Relaxed structures: TaCrNi6

In TaCrNi6, every Ta atom was replaced by Ti, Hf or W. Each began in the structure of TaCrNi6, and the atoms and the lattice relaxed within its symmetry.

TaCrNi6 (Pmm2), spin-polarized, relaxed in r2SCAN:
{"group": "Pmm2", "cell": {"a": 4.122, "b": 5.048, "c": 4.421}, "sites": [["Cr", "1d", 0.5, 0.5, 0.314], ["Ni", "1b", 0, 0.5, 0.9933], ["Ni", "1c", 0.5, 0, 0.3495], ["Ni", "2g", 0, 0.2564, 0.4967], ["Ni", "2h", 0.5, 0.2589, 0.8194], ["Ta", "1a", 0, 0, 0.0022]]}

TiCrNi6 (Pmm2), spin-polarized, relaxed in r2SCAN:
{"group": "Pmm2", "cell": {"a": 4.067, "b": 5.015, "c": 4.388}, "sites": [["Cr", "1d", 0.5, 0.5, 0.3157], ["Ni", "1b", 0, 0.5, 0.9906], ["Ni", "1c", 0.5, 0, 0.3482], ["Ni", "2g", 0, 0.2542, 0.4956], ["Ni", "2h", 0.5, 0.2572, 0.8223], ["Ti", "1a", 0, 0, 0.0009]]}

HfCrNi6 (Pmm2), spin-polarized, relaxed in r2SCAN:
{"group": "Pmm2", "cell": {"a": 4.106, "b": 5.147, "c": 4.487}, "sites": [["Cr", "1d", 0.5, 0.5, 0.3095], ["Hf", "1a", 0, 0, 0.0008], ["Ni", "1b", 0, 0.5, 0.9892], ["Ni", "1c", 0.5, 0, 0.3713], ["Ni", "2g", 0, 0.2624, 0.4952], ["Ni", "2h", 0.5, 0.2684, 0.815]]}

HfCrNi6 (Pmm2), held on the lattice of TaCrNi6, spin-polarized, relaxed in PBEsol:
{"group": "Pmm2", "cell": {"a": 4.105, "b": 4.999, "c": 4.386}, "sites": [["Cr", "1d", 0.5, 0.5, 0.3105], ["Hf", "1a", 0, 0, 0.9996], ["Ni", "1b", 0, 0.5, 0.9976], ["Ni", "1c", 0.5, 0, 0.3614], ["Ni", "2g", 0, 0.2637, 0.4943], ["Ni", "2h", 0.5, 0.2668, 0.8167]]}

HfCrNi6 (Pmm2), held on the lattice of TaCrNi6, spin-polarized, relaxed in r2SCAN:
{"group": "Pmm2", "cell": {"a": 4.122, "b": 5.048, "c": 4.421}, "sites": [["Cr", "1d", 0.5, 0.5, 0.3103], ["Hf", "1a", 0, 0, 0.0008], ["Ni", "1b", 0, 0.5, 0.9904], ["Ni", "1c", 0.5, 0, 0.3665], ["Ni", "2g", 0, 0.262, 0.4956], ["Ni", "2h", 0.5, 0.2662, 0.816]]}
